Relaxed point defects in GaInN2 (P-4m2)

Each is one defect in a periodic cell, named by the atoms that it adds and removes. Nearby atoms may have rearranged, and its site needn't be the most stable one. Unless it was free, the lattice is the bulk crystal's, which may come from another functional.

One interstitial In atom (Ga16In17N32, charge +1), loosely relaxed in r2SCAN:
65
Lattice="0 0 -9.586 6.6787 6.6787 -4.793 6.6787 -6.6787 -4.793" pbc="T T T"
N 8.349 -3.371 -15.453
N 8.348 3.366 -15.453
N 8.349 -0.002 -15.435
N 11.685 -0.002 -15.386
Ga 9.985 -3.363 -14.398
Ga 6.7 -0.002 -14.387
Ga 9.994 -0.002 -14.383
Ga 9.984 3.359 -14.4
Ga 13.314 -0.001 -14.326
N 6.72 -1.699 -13.374
N 9.985 -1.697 -13.369
N 6.719 1.695 -13.374
N 9.984 1.694 -13.37
N 6.695 -5.077 -13.328
N 6.692 5.077 -13.333
In 5.056 -1.739 -12.077
In 5.056 1.734 -12.076
In 8.349 -1.627 -12.007
In 8.348 1.624 -12.008
In 5.031 -5.018 -11.915
In 5.03 5.014 -11.914
In 8.353 -4.826 -11.656
In 8.353 4.825 -11.651
N 1.701 -0.003 -10.767
N 5.303 -0.002 -10.841
N 11.401 -0.001 -10.835
N 5 -3.302 -10.623
N 8.352 -0.001 -10.636
N 5 3.298 -10.623
N 8.349 -3.154 -10.5
N 8.348 3.15 -10.5
Ga 3.829 -0.006 -9.775
Ga 12.861 -0.006 -9.757
Ga 6.775 -0.003 -9.551
Ga 6.625 -3.267 -9.525
Ga 10.071 -3.264 -9.525
Ga 9.923 -0.002 -9.546
Ga 6.623 3.262 -9.525
Ga 10.071 3.259 -9.525
In 1.668 -0.003 -8.68
N 6.676 4.98 -8.552
N 6.676 -4.983 -8.55
N 3.327 -1.602 -8.54
N 6.652 -1.635 -8.471
N 10.054 -1.632 -8.466
N 3.326 1.599 -8.539
N 6.651 1.63 -8.471
N 10.054 1.628 -8.466
In 4.969 -4.944 -7.279
In 4.969 4.941 -7.279
In 8.355 -4.984 -7.242
In 8.351 -1.674 -7.163
In 8.35 1.669 -7.163
In 8.354 4.98 -7.244
In 4.996 -1.662 -7.127
In 4.995 1.657 -7.127
N 5.017 -3.376 -5.834
N 1.666 0 -5.784
N 5.01 -0.002 -5.804
N 5.016 3.372 -5.834
Ga 6.708 -3.366 -4.816
Ga 6.707 3.361 -4.817
Ga 3.376 -0.002 -4.742
N 3.351 -1.702 -3.761
N 3.352 1.697 -3.761

One interstitial In atom (Ga16In17N32, charge +2, atomic moments summing to 0.7 μB), loosely relaxed in r2SCAN:
65
Lattice="0 0 -9.586 6.6787 6.6787 -4.793 6.6787 -6.6787 -4.793" pbc="T T T"
N 8.348 -3.366 -15.461
N 8.348 3.363 -15.461
N 8.354 -0.002 -15.434
N 11.689 -0.002 -15.401
Ga 9.987 -3.349 -14.41
Ga 10.005 -0.002 -14.391
Ga 13.341 -0.003 -14.383
Ga 9.987 3.347 -14.41
N 6.711 -1.696 -13.365
N 9.987 -1.694 -13.36
N 6.711 1.692 -13.365
N 9.987 1.691 -13.36
N 6.718 -5.064 -13.316
N 6.718 5.059 -13.315
In 5.042 -1.724 -12.072
In 5.043 1.72 -12.073
In 8.347 -1.59 -12.005
In 8.347 1.585 -12.005
In 5.028 -5.024 -11.925
In 5.028 5.02 -11.926
In 8.35 -4.68 -11.689
In 8.349 4.673 -11.684
N 5.23 -0.002 -10.805
N 11.481 -0.002 -10.797
N 1.687 -0.001 -10.675
N 5.002 -3.307 -10.632
N 8.352 -0.003 -10.613
N 5.001 3.303 -10.632
N 8.346 -3.105 -10.463
N 8.346 3.097 -10.46
Ga 3.697 0.002 -9.817
Ga 13.011 0.002 -9.806
Ga 6.742 -0.002 -9.55
Ga 6.615 -3.265 -9.514
Ga 10.078 -3.266 -9.515
Ga 9.959 -0.003 -9.548
Ga 6.614 3.261 -9.513
Ga 10.077 3.261 -9.514
N 6.685 -5.001 -8.565
N 6.685 4.996 -8.565
N 3.304 -1.621 -8.524
N 6.643 -1.634 -8.469
N 10.057 -1.635 -8.469
In 1.678 -0.007 -8.459
N 3.304 1.617 -8.525
N 6.643 1.63 -8.468
N 10.058 1.629 -8.468
In 4.979 -4.96 -7.277
In 4.98 4.957 -7.276
In 8.351 -4.993 -7.235
In 8.351 -1.666 -7.173
In 8.351 1.662 -7.173
In 8.352 4.99 -7.235
In 4.995 -1.657 -7.133
In 4.995 1.654 -7.133
N 1.673 -0.002 -5.944
N 5.014 -3.374 -5.84
N 5.013 -0.002 -5.815
N 5.015 3.37 -5.84
Ga 6.707 -3.353 -4.826
Ga 3.36 -0.002 -4.795
Ga 6.7 -0.002 -4.811
Ga 6.707 3.35 -4.826
N 3.336 -1.682 -3.772
N 3.336 1.678 -3.772

N in place of one Ga atom (Ga15In16N33, charge +2), loosely relaxed in r2SCAN:
64
Lattice="0 0 -9.586 6.6787 6.6787 -4.793 6.6787 -6.6787 -4.793" pbc="T T T"
In 11.594 -1.665 -16.731
In 11.593 1.655 -16.731
N 8.345 -3.352 -15.402
N 8.367 -0.007 -15.417
N 11.69 -0.005 -15.418
N 8.348 3.339 -15.404
Ga 10.025 -3.327 -14.347
Ga 10.024 -0.005 -14.333
Ga 10.026 3.316 -14.348
N 6.516 -5.486 -13.49
N 6.518 5.475 -13.491
N 6.675 -1.707 -13.327
N 10.071 -1.649 -13.261
N 10.071 1.639 -13.261
N 6.675 1.691 -13.328
In 4.985 -1.662 -11.993
In 8.352 -1.693 -11.988
In 4.986 1.65 -11.993
In 8.351 1.681 -11.989
N 1.888 -0.006 -10.752
N 8.3 -3.405 -10.712
N 5.01 -3.349 -10.656
N 5.1 -0.006 -10.652
N 8.404 -0.006 -10.66
N 5.009 3.339 -10.656
N 8.299 3.393 -10.712
N 11.929 -0.007 -10.309
Ga 3.378 -0.006 -9.656
Ga 6.677 -3.362 -9.59
Ga 6.714 -0.004 -9.595
Ga 6.676 3.353 -9.59
Ga 9.978 3.369 -9.624
Ga 9.932 -0.005 -9.487
N 12.854 -0.006 -9.258
N 3.317 -1.681 -8.55
N 3.317 1.669 -8.551
N 6.693 -5.023 -8.512
N 6.682 -1.686 -8.545
N 9.989 -1.7 -8.541
N 6.682 1.676 -8.546
N 9.988 1.689 -8.541
N 6.693 5.013 -8.512
In 1.638 -1.591 -7.261
In 1.637 1.581 -7.264
In 4.99 -1.66 -7.225
In 8.315 -1.684 -7.173
In 4.989 1.647 -7.225
In 8.315 1.67 -7.174
In 5.086 -5.03 -7.133
In 5.086 5.018 -7.133
N 4.986 -3.348 -5.869
N 1.658 -0.004 -5.856
N 5.019 -0.006 -5.867
N 4.988 3.335 -5.87
Ga 6.647 -3.247 -4.923
Ga 6.651 3.229 -4.928
Ga 0.018 -0.005 -4.773
Ga 3.34 -0.004 -4.801
Ga 6.675 -0.01 -4.808
Ga 3.301 3.298 -4.832
N 3.349 -1.689 -3.783
N 3.349 1.68 -3.782
In 1.706 -1.644 -2.382
In 1.705 1.632 -2.382

N in place of one Ga atom (Ga15In16N33, charge -2), loosely relaxed in r2SCAN:
64
Lattice="0 0 -9.586 6.6787 6.6787 -4.793 6.6787 -6.6787 -4.793" pbc="T T T"
N 8.321 -3.377 -15.459
N 8.338 0 -15.482
N 8.318 3.367 -15.459
N 11.675 -0.005 -15.44
Ga 9.989 -0.005 -14.407
Ga 9.979 3.375 -14.39
N 9.979 -1.703 -13.399
N 6.662 -1.598 -13.385
N 6.663 1.612 -13.378
N 9.982 1.688 -13.396
N 6.629 4.618 -13.087
N 6.65 -4.559 -13.043
In 11.684 -1.455 -12.075
In 11.691 1.44 -12.071
In 8.341 -5.006 -12
In 5.008 -1.673 -12.023
In 8.33 -1.695 -12.04
In 5.003 1.648 -12.018
In 8.337 1.671 -12.036
In 8.33 4.999 -12.008
In 4.99 -4.973 -11.932
In 4.978 4.957 -11.918
N 1.996 -0.005 -10.883
N 5.095 -0.011 -10.667
N 8.375 -0.011 -10.664
N 8.37 3.293 -10.653
N 4.963 -3.284 -10.607
N 8.378 -3.301 -10.639
N 4.969 3.266 -10.609
N 11.871 -0.005 -9.748
Ga 6.681 -3.323 -9.625
Ga 10.039 -3.304 -9.635
Ga 3.373 -0.009 -9.642
Ga 6.684 -0.009 -9.595
Ga 3.3 3.288 -9.598
Ga 6.683 3.31 -9.624
Ga 10.038 3.291 -9.645
Ga 9.803 -0.014 -9.392
N 12.922 -0.067 -9.29
N 6.701 -4.994 -8.608
N 6.7 4.982 -8.608
N 3.323 -1.655 -8.538
N 6.673 -1.672 -8.539
N 9.985 -1.69 -8.478
N 3.328 1.641 -8.541
N 6.679 1.66 -8.542
N 9.991 1.673 -8.493
In 4.984 -1.728 -7.215
In 8.297 -1.708 -7.162
In 4.988 1.719 -7.218
In 8.308 1.7 -7.169
N 5.011 -3.482 -5.95
N 1.679 -0.007 -5.883
N 5.003 -0.002 -5.929
N 5.01 3.471 -5.948
Ga 6.653 -3.315 -4.812
Ga 0.021 -0.005 -4.833
Ga 3.352 -0.007 -4.836
Ga 6.659 0.006 -4.843
Ga 6.649 3.311 -4.815
N 3.376 -1.717 -3.832
N 3.377 1.701 -3.829
In 1.682 -1.661 -2.454
In 1.68 1.652 -2.452

N in place of one Ga atom (Ga15In16N33, charge +3, atomic moments summing to 0.7 μB), loosely relaxed in r2SCAN:
64
Lattice="0 0 -9.586 6.6787 6.6787 -4.793 6.6787 -6.6787 -4.793" pbc="T T T"
In 11.594 -1.672 -16.733
In 11.592 1.659 -16.732
N 8.342 -3.361 -15.398
N 8.36 -0.007 -15.412
N 11.691 -0.007 -15.435
N 8.34 3.348 -15.398
Ga 10.026 3.318 -14.35
Ga 10.019 -0.006 -14.342
N 6.555 -5.478 -13.53
N 6.557 5.468 -13.531
N 6.676 -1.715 -13.331
N 10.057 -1.655 -13.272
N 10.057 1.643 -13.272
N 6.675 1.702 -13.332
In 5.002 -1.672 -11.996
In 8.344 -1.69 -11.988
In 5.002 1.661 -11.997
In 8.344 1.678 -11.989
N 2.053 -0.006 -10.864
N 8.295 -3.401 -10.701
N 5.004 -3.349 -10.655
N 5.1 -0.005 -10.666
N 8.394 -0.006 -10.658
N 5.006 3.337 -10.654
N 8.297 3.389 -10.701
N 11.917 -0.005 -10.32
Ga 6.665 -3.355 -9.59
Ga 9.969 -3.374 -9.618
Ga 3.479 -0.007 -9.581
Ga 6.719 -0.005 -9.583
Ga 3.349 3.349 -9.557
Ga 6.667 3.345 -9.59
Ga 9.971 3.363 -9.617
Ga 6.681 6.672 -9.573
Ga 9.924 -0.006 -9.483
N 12.858 -0.005 -9.284
N 6.668 -5.026 -8.511
N 3.321 -1.675 -8.541
N 6.679 -1.686 -8.537
N 9.99 -1.702 -8.534
N 3.321 1.662 -8.542
N 6.679 1.676 -8.537
N 9.988 1.69 -8.534
N 6.668 5.014 -8.509
In 8.363 -4.965 -7.227
In 4.997 -1.664 -7.202
In 8.312 -1.674 -7.162
In 1.646 -1.597 -7.24
In 1.646 1.585 -7.241
In 4.997 1.653 -7.202
In 8.311 1.661 -7.161
In 8.364 4.953 -7.227
In 5.052 -5.02 -7.138
In 5.052 5.009 -7.137
N 4.969 -3.351 -5.859
N 5.01 -0.006 -5.857
N 4.969 3.34 -5.858
N 1.652 -0.006 -5.844
Ga 6.637 -3.279 -4.91
Ga 6.636 3.268 -4.909
Ga 3.337 -0.005 -4.802
Ga 6.67 -0.008 -4.803
N 3.345 -1.678 -3.763
N 3.345 1.667 -3.763

N in place of one Ga atom (Ga15In16N33, charge +1, atomic moments summing to 0.8 μB), loosely relaxed in r2SCAN:
64
Lattice="0 0 -9.586 6.6787 6.6787 -4.793 6.6787 -6.6787 -4.793" pbc="T T T"
In 11.615 -1.651 -16.758
In 11.616 1.64 -16.758
N 8.35 -3.365 -15.398
N 8.356 -0.006 -15.407
N 11.675 -0.006 -15.41
N 8.348 3.352 -15.398
Ga 10.032 3.32 -14.353
Ga 10.021 -0.006 -14.337
N 6.525 -5.433 -13.479
N 6.524 5.422 -13.478
N 6.674 -1.742 -13.34
N 10.065 -1.655 -13.263
N 10.064 1.644 -13.264
N 6.673 1.729 -13.341
In 4.991 -1.675 -12
In 8.343 -1.691 -11.992
In 4.991 1.664 -12
In 8.343 1.68 -11.992
N 5.004 -3.36 -10.66
N 8.296 -3.408 -10.719
N 1.867 -0.006 -10.728
N 5.104 -0.006 -10.669
N 8.401 -0.006 -10.659
N 5.006 3.348 -10.66
N 8.298 3.397 -10.719
N 11.878 -0.006 -10.324
Ga 6.669 -3.364 -9.594
Ga 9.968 -3.368 -9.621
Ga 3.402 -0.006 -9.648
Ga 6.719 -0.005 -9.588
Ga 3.356 3.348 -9.559
Ga 6.672 3.354 -9.593
Ga 9.971 3.357 -9.621
Ga 9.968 -0.007 -9.495
N 12.952 -0.006 -9.359
N 6.693 -5.023 -8.514
N 3.343 -1.674 -8.545
N 6.68 -1.688 -8.539
N 9.963 -1.706 -8.526
N 3.343 1.663 -8.546
N 6.68 1.677 -8.539
N 9.963 1.694 -8.527
N 6.693 5.011 -8.512
In 1.63 -1.59 -7.291
In 1.631 1.58 -7.29
In 4.999 -1.678 -7.199
In 8.309 -1.691 -7.153
In 4.999 1.665 -7.199
In 8.309 1.679 -7.153
In 5.079 -5.054 -7.131
In 5.078 5.042 -7.13
N 4.981 -3.368 -5.861
N 1.654 -0.006 -5.869
N 5.015 -0.006 -5.862
N 4.979 3.356 -5.861
Ga 6.648 -3.387 -4.876
Ga 6.646 3.374 -4.876
Ga 0.009 -0.007 -4.785
Ga 3.331 -0.005 -4.81
Ga 6.668 -0.007 -4.799
N 3.346 -1.685 -3.782
N 3.345 1.674 -3.783
In 1.708 -1.641 -2.382
In 1.708 1.628 -2.383

N in place of one Ga atom (Ga15In16N33, charge -1, atomic moments summing to 0.7 μB), loosely relaxed in r2SCAN:
64
Lattice="0 0 -9.586 6.6787 6.6787 -4.793 6.6787 -6.6787 -4.793" pbc="T T T"
N 8.347 -3.335 -15.422
N 8.357 -0.006 -15.438
N 11.688 -0.005 -15.424
N 8.345 3.323 -15.422
Ga 6.675 -3.304 -14.358
Ga 10.017 -0.005 -14.385
Ga 6.67 3.291 -14.362
N 10.004 -1.665 -13.316
N 6.668 -1.62 -13.333
N 6.668 1.611 -13.333
N 10.005 1.652 -13.313
N 6.639 -4.748 -13.2
N 6.63 4.748 -13.213
In 5.01 -5.007 -11.976
In 8.317 -5.031 -12.036
In 5.001 -1.671 -11.981
In 8.317 -1.692 -11.989
In 5.001 1.659 -11.982
In 8.317 1.681 -11.987
In 5.005 4.998 -11.976
In 8.311 5.023 -12.043
N 2.013 -0.007 -10.825
N 8.344 -0.006 -10.656
N 4.987 -3.332 -10.607
N 8.357 -3.344 -10.642
N 5.107 -0.006 -10.64
N 4.989 3.321 -10.61
N 8.356 3.337 -10.647
N 11.613 -0.017 -10.528
N 12.624 -0.018 -9.777
Ga 3.326 -3.319 -9.578
Ga 6.687 -3.334 -9.603
Ga 10.012 -3.339 -9.599
Ga 3.401 -0.008 -9.616
Ga 6.696 -0.006 -9.574
Ga 3.328 3.307 -9.58
Ga 6.688 3.325 -9.605
Ga 10.013 3.327 -9.602
Ga 9.848 -0.005 -9.47
N 6.713 -5.022 -8.54
N 3.35 -1.669 -8.52
N 6.686 -1.678 -8.518
N 9.994 -1.675 -8.513
N 3.351 1.658 -8.522
N 6.688 1.668 -8.52
N 9.997 1.666 -8.513
N 6.713 5.01 -8.542
In 5.035 -4.944 -7.272
In 5.034 4.931 -7.275
In 5.001 -1.671 -7.191
In 8.335 -1.69 -7.164
In 5.003 1.658 -7.193
In 8.337 1.678 -7.164
N 5.01 -3.372 -5.871
N 1.679 -0.006 -5.871
N 5.013 -0.006 -5.863
N 5.007 3.357 -5.873
Ga 0.027 -0.005 -4.819
Ga 3.339 -0.005 -4.795
Ga 6.676 -0.006 -4.798
N 3.361 -1.704 -3.777
N 3.359 1.691 -3.776
In 1.699 -1.669 -2.374
In 1.699 1.657 -2.371

N in place of one In atom (Ga16In15N33, charge +2), loosely relaxed in r2SCAN:
64
Lattice="0 0 -9.586 6.6787 6.6787 -4.793 6.6787 -6.6787 -4.793" pbc="T T T"
N 8.35 -0.018 -15.456
N 11.649 -0.019 -15.489
N 8.348 3.356 -15.456
N 8.351 -3.349 -15.416
Ga 6.69 0.011 -14.381
Ga 10.01 0.01 -14.383
Ga 6.688 3.329 -14.38
Ga 10.008 3.328 -14.383
Ga 6.775 -3.301 -14.283
Ga 9.927 -3.297 -14.284
N 6.657 -1.633 -13.276
N 10.036 -1.629 -13.276
N 6.662 1.669 -13.305
N 10.034 1.669 -13.309
N 6.657 4.971 -13.274
N 7.12 -5.009 -12.924
In 5.076 -5.011 -11.983
N 8.348 -5.007 -11.99
In 8.348 -1.733 -11.989
In 4.943 -1.604 -11.984
In 4.99 1.668 -11.955
In 8.35 1.668 -11.974
In 4.943 4.943 -11.984
N 8.352 -3.769 -11.042
N 4.971 -3.322 -10.696
N 1.67 0.008 -10.624
N 8.35 -0.049 -10.644
N 11.776 0.038 -10.554
N 4.923 3.298 -10.551
N 8.352 3.385 -10.644
N 4.92 0.04 -10.55
Ga 6.642 -6.586 -9.69
Ga 6.642 -3.434 -9.69
Ga 6.661 -0.023 -9.59
Ga 10.037 -0.018 -9.587
Ga 6.664 3.355 -9.589
Ga 0.094 -0.043 -9.493
Ga 3.245 -0.038 -9.488
N 6.684 -5.01 -8.555
N 6.718 -1.761 -8.625
N 9.976 -1.759 -8.624
N 6.719 5.096 -8.628
N 3.356 -1.709 -8.484
N 6.63 1.666 -8.532
N 10.066 1.671 -8.531
N 2.902 1.668 -8.132
In 5.03 -5.011 -7.165
In 5.073 -1.734 -7.192
In 8.347 -1.691 -7.22
In 1.669 -1.607 -7.194
In 4.944 1.668 -7.189
In 8.348 1.669 -7.201
In 5.075 5.071 -7.193
N 1.668 0.428 -6.247
N 5.048 -0.019 -5.9
N 5.049 3.356 -5.901
N 5.1 -3.381 -5.76
Ga 3.378 0.092 -4.893
Ga 3.381 3.244 -4.889
Ga 3.36 -3.319 -4.795
N 3.297 -1.58 -3.83
N 3.333 1.667 -3.757
In 1.667 -1.65 -2.427
In 1.669 1.669 -2.4

N in place of one In atom (Ga16In15N33, charge -2), loosely relaxed in r2SCAN:
64
Lattice="0 0 -9.586 6.6787 6.6787 -4.793 6.6787 -6.6787 -4.793" pbc="T T T"
In 11.709 -1.628 -16.804
N 8.331 -3.316 -15.487
N 8.337 0.005 -15.467
N 8.333 3.332 -15.466
N 11.648 0.033 -15.45
Ga 6.689 -3.398 -14.385
Ga 9.983 -0.002 -14.385
Ga 9.979 3.343 -14.386
N 6.69 -5.012 -13.374
N 6.686 -1.693 -13.359
N 6.686 5.03 -13.357
N 9.995 -1.691 -13.344
N 6.68 1.667 -13.337
N 9.985 1.671 -13.332
In 5.071 -5.009 -12.068
In 8.334 -1.928 -11.989
In 5.03 -1.711 -12.013
In 8.334 1.669 -11.974
In 5.068 1.668 -11.912
In 11.619 1.67 -11.938
N 4.965 -3.373 -10.658
N 5.026 -0.06 -10.684
N 8.339 -0.106 -10.709
N 1.653 -0.024 -10.695
N 11.669 -0.031 -10.666
N 5.027 3.398 -10.684
N 8.338 3.445 -10.71
N 8.384 -3.791 -10.526
Ga 6.606 -6.592 -9.577
Ga 6.602 -3.429 -9.579
Ga 3.32 0.033 -9.635
Ga 6.673 -0.024 -9.623
Ga 10 -0.018 -9.628
Ga 3.32 3.314 -9.634
Ga 6.673 3.36 -9.622
Ga 9.998 3.355 -9.626
N 3.352 1.673 -8.723
N 6.685 -1.715 -8.589
N 10.01 -1.679 -8.556
N 3.316 -1.644 -8.553
N 6.638 1.668 -8.569
N 9.986 1.668 -8.579
N 6.686 5.051 -8.587
N 6.611 -5.01 -8.442
In 8.345 -5.009 -7.181
In 5.001 -1.665 -7.228
In 8.336 -1.669 -7.218
In 1.656 -1.413 -7.196
In 4.799 1.669 -7.248
In 8.311 1.668 -7.233
In 5.001 5.001 -7.228
In 8.337 5.006 -7.218
N 2.19 1.667 -6.194
N 4.989 -3.309 -5.871
N 5.023 0.009 -5.877
N 5.02 3.328 -5.873
N 1.702 0.444 -5.739
Ga 6.688 -6.626 -4.801
Ga 6.687 -0.007 -4.809
Ga 6.684 3.341 -4.806
Ga 3.445 0.044 -4.725
Ga 3.443 3.293 -4.721
N 3.33 -1.661 -3.764
N 3.407 1.668 -3.636

N in place of one In atom (Ga16In15N33, charge -1, atomic moments summing to 0.7 μB), loosely relaxed in r2SCAN:
64
Lattice="0 0 -9.586 6.6787 6.6787 -4.793 6.6787 -6.6787 -4.793" pbc="T T T"
In 11.696 -1.638 -16.803
N 8.337 -3.317 -15.481
N 8.339 -0.001 -15.462
N 11.644 0.03 -15.455
N 8.335 3.338 -15.463
Ga 6.691 -6.622 -14.384
Ga 6.694 -3.4 -14.381
Ga 6.692 -0.013 -14.383
Ga 9.986 -0.003 -14.382
Ga 6.688 3.346 -14.383
Ga 9.982 3.343 -14.382
N 6.699 -5.012 -13.365
N 6.691 -1.704 -13.336
N 10.008 -1.696 -13.341
N 6.679 1.667 -13.334
N 9.989 1.67 -13.327
N 6.69 5.039 -13.338
In 5.072 -5.009 -12.068
In 8.355 -1.908 -11.996
In 5.016 -1.702 -12.009
In 8.333 1.668 -11.974
In 5.053 1.668 -11.927
In 11.625 1.671 -11.932
N 4.962 -3.37 -10.661
N 8.342 -0.111 -10.706
N 1.656 -0.024 -10.689
N 5.024 -0.049 -10.682
N 11.672 -0.031 -10.66
N 5.026 3.387 -10.683
N 8.342 3.448 -10.707
N 8.349 -3.772 -10.577
Ga 6.593 -6.587 -9.573
Ga 6.59 -3.434 -9.573
Ga 3.323 0.041 -9.628
Ga 6.671 -0.024 -9.622
Ga 10.004 -0.019 -9.623
Ga 3.326 3.304 -9.627
Ga 6.673 3.359 -9.622
N 3.331 1.672 -8.686
N 6.687 -1.718 -8.594
N 10.004 -1.685 -8.561
N 3.329 -1.64 -8.55
N 6.648 1.668 -8.572
N 9.983 1.669 -8.58
N 6.688 5.054 -8.595
N 6.614 -5.01 -8.442
In 4.826 1.668 -7.25
In 8.346 -5.009 -7.178
In 5.012 -1.665 -7.224
In 8.335 -1.674 -7.218
In 1.676 -1.433 -7.205
In 8.314 1.668 -7.225
In 5.013 5.004 -7.224
In 8.335 5.011 -7.218
N 2.169 1.669 -6.219
N 4.994 -3.309 -5.865
N 5.028 0.007 -5.871
N 5.025 3.33 -5.871
N 1.671 0.429 -5.785
Ga 3.324 -3.321 -4.83
Ga 3.434 0.043 -4.739
Ga 3.431 3.295 -4.738
N 3.325 -1.655 -3.768
N 3.39 1.669 -3.659

N in place of one In atom (Ga16In15N33, charge +3, atomic moments summing to 0.7 μB), loosely relaxed in r2SCAN:
64
Lattice="0 0 -9.586 6.6787 6.6787 -4.793 6.6787 -6.6787 -4.793" pbc="T T T"
In 11.69 -1.663 -16.788
In 11.638 1.67 -16.659
N 8.343 -3.308 -15.463
N 8.34 0.01 -15.447
N 11.691 -0.019 -15.42
N 8.344 3.329 -15.446
Ga 9.994 -3.021 -14.542
Ga 6.689 0.049 -14.368
Ga 9.99 0.052 -14.368
Ga 6.695 3.288 -14.364
Ga 9.996 3.286 -14.37
N 6.697 -1.607 -13.295
N 9.981 -1.606 -13.296
N 6.671 1.668 -13.287
N 10.009 1.669 -13.289
N 6.697 4.946 -13.294
N 7.136 -5.009 -13.185
N 8.318 -5.006 -12.996
In 5.014 -1.674 -11.994
In 11.666 -1.678 -11.992
In 4.989 1.669 -11.967
In 8.339 -1.736 -11.919
In 8.342 1.669 -11.944
N 1.66 -0.031 -10.668
N 5.018 -3.32 -10.627
N 8.343 -3.326 -10.552
N 4.97 0.005 -10.613
N 8.339 -0.008 -10.609
N 11.706 0.003 -10.616
N 4.973 3.335 -10.616
N 8.341 3.348 -10.61
Ga 3.311 -0.318 -9.748
Ga 6.688 -6.647 -9.572
Ga 6.694 -3.367 -9.571
Ga 6.655 -0.014 -9.568
Ga 10.025 -0.013 -9.571
Ga 6.657 3.355 -9.571
N 6.655 -5.008 -8.499
N 3.302 -1.735 -8.505
N 6.639 -1.672 -8.529
N 10.037 -1.673 -8.532
N 6.594 1.67 -8.522
N 10.085 1.672 -8.524
N 6.638 5.013 -8.53
N 2.819 1.675 -8.352
In 8.34 -1.607 -7.273
In 8.337 4.947 -7.272
In 5.013 -5.009 -7.173
In 8.339 -5.009 -7.213
In 4.987 -1.661 -7.2
In 8.341 1.67 -7.22
In 1.661 -1.603 -7.127
In 5.053 1.669 -7.061
N 5.03 -3.342 -5.824
N 1.661 -0.014 -5.759
N 4.988 -0.02 -5.828
N 4.994 3.359 -5.827
Ga 6.691 -3.028 -4.955
Ga 6.687 6.37 -4.95
Ga 3.348 -3.321 -4.778
Ga 3.309 0.032 -4.778
Ga 3.315 3.307 -4.78
N 3.358 -1.664 -3.736
N 3.343 1.669 -3.705

Ga in place of one N atom (Ga17In16N31, charge +2), loosely relaxed in r2SCAN:
64
Lattice="0 0 -9.586 6.6787 6.6787 -4.793 6.6787 -6.6787 -4.793" pbc="T T T"
N 8.375 -3.314 -15.475
N 8.348 0.008 -15.464
N 8.347 3.332 -15.465
N 11.683 -0.083 -15.33
Ga 9.97 -0.034 -14.38
Ga 9.967 3.372 -14.38
N 9.932 1.669 -13.379
N 9.969 -1.681 -13.32
N 6.675 -1.586 -13.309
N 6.669 1.669 -13.31
N 6.674 4.922 -13.307
In 11.665 1.672 -12.249
In 5.008 1.669 -11.961
In 8.327 1.671 -11.971
In 8.187 -5.012 -11.911
In 5.01 -1.653 -11.941
In 8.345 -1.683 -11.949
In 5.007 4.991 -11.941
In 5.291 -5.011 -11.657
N 1.697 -0.022 -10.682
N 11.649 0.032 -10.696
N 8.387 -3.304 -10.59
N 4.992 0.018 -10.605
N 8.316 0.009 -10.629
N 4.992 3.321 -10.605
N 8.316 3.33 -10.628
N 5.002 -3.259 -10.538
Ga 6.729 -3.285 -9.562
Ga 9.933 -0.098 -9.598
Ga 3.326 0.019 -9.56
Ga 6.655 0.02 -9.566
Ga 3.326 3.321 -9.559
Ga 6.655 3.319 -9.566
N 6.727 -5.01 -8.581
N 10.257 1.671 -8.58
N 3.289 -1.657 -8.53
N 10.053 -1.684 -8.521
N 6.68 -1.644 -8.507
N 3.218 1.67 -8.486
N 6.706 1.669 -8.5
N 6.681 4.983 -8.505
In 4.973 -1.606 -7.254
In 4.975 4.95 -7.251
In 8.347 -5.007 -7.205
In 1.668 -1.657 -7.157
In 8.372 -1.631 -7.235
In 4.966 1.671 -7.206
In 8.425 1.671 -7.216
In 8.375 4.972 -7.234
N 4.965 -3.364 -5.911
N 5.018 0 -5.859
N 5.016 3.341 -5.858
N 1.714 -0.039 -5.796
Ga 6.759 -2.994 -4.966
Ga 6.763 6.326 -4.967
Ga 3.256 -3.238 -4.807
Ga 0.056 -0.056 -4.772
Ga 3.372 0.02 -4.782
Ga 6.678 0.07 -4.824
Ga 3.368 3.317 -4.783
Ga 6.677 3.267 -4.823
Ga 5.368 -5.003 -4.738
N 3.377 -1.656 -3.726
N 3.354 1.669 -3.716

Ga in place of one N atom (Ga17In16N31, charge +4), loosely relaxed in r2SCAN:
64
Lattice="0 0 -9.586 6.6787 6.6787 -4.793 6.6787 -6.6787 -4.793" pbc="T T T"
In 11.631 1.673 -16.376
N 8.372 0.004 -15.451
N 8.412 -3.319 -15.448
N 8.366 3.341 -15.447
N 11.7 -0.093 -15.347
Ga 9.978 -0.039 -14.344
Ga 9.976 3.379 -14.343
N 10.016 -1.67 -13.286
N 6.707 -1.542 -13.278
N 6.686 1.671 -13.296
N 9.98 1.67 -13.348
N 6.704 4.888 -13.276
In 5.023 -1.625 -11.961
In 5.017 1.671 -11.96
In 8.343 1.673 -11.96
In 5.019 4.97 -11.96
In 8.373 -1.652 -11.938
N 1.73 -0.018 -10.654
N 8.349 -3.333 -10.642
N 5.018 -3.241 -10.555
N 5.024 0.015 -10.609
N 8.353 0.014 -10.615
N 11.759 0.095 -10.574
N 5.026 3.329 -10.61
N 8.357 3.33 -10.613
Ga 6.728 -3.295 -9.554
Ga 9.952 -0.094 -9.576
Ga 3.38 -0.002 -9.561
Ga 6.68 0.016 -9.565
Ga 3.382 3.344 -9.561
Ga 6.681 3.333 -9.566
N 6.734 -5.005 -8.566
N 10.203 1.671 -8.556
N 3.337 -1.667 -8.494
N 6.708 -1.659 -8.503
N 10.06 -1.701 -8.539
N 3.29 1.671 -8.524
N 6.71 1.674 -8.515
N 6.709 5.008 -8.505
In 5.023 -5.007 -7.386
In 5.027 -1.621 -7.22
In 8.401 -1.635 -7.228
In 5.011 1.673 -7.2
In 8.363 1.674 -7.19
In 5.028 4.965 -7.221
In 1.695 -1.684 -7.146
In 1.685 1.674 -7.149
N 1.675 0 -5.851
N 5.031 -0.004 -5.853
N 5.025 3.348 -5.851
N 5.086 -3.431 -5.779
Ga 6.835 -2.906 -4.944
Ga 6.829 6.246 -4.947
Ga 3.279 -3.241 -4.782
Ga 0.054 -0.034 -4.763
Ga 3.371 0.039 -4.798
Ga 6.696 0.089 -4.81
Ga 3.365 3.305 -4.794
Ga 6.69 3.254 -4.808
Ga 5.395 -5.009 -4.559
N 3.384 -1.633 -3.747
N 3.355 1.671 -3.724
In 1.723 -1.701 -2.436
In 1.689 1.671 -2.399
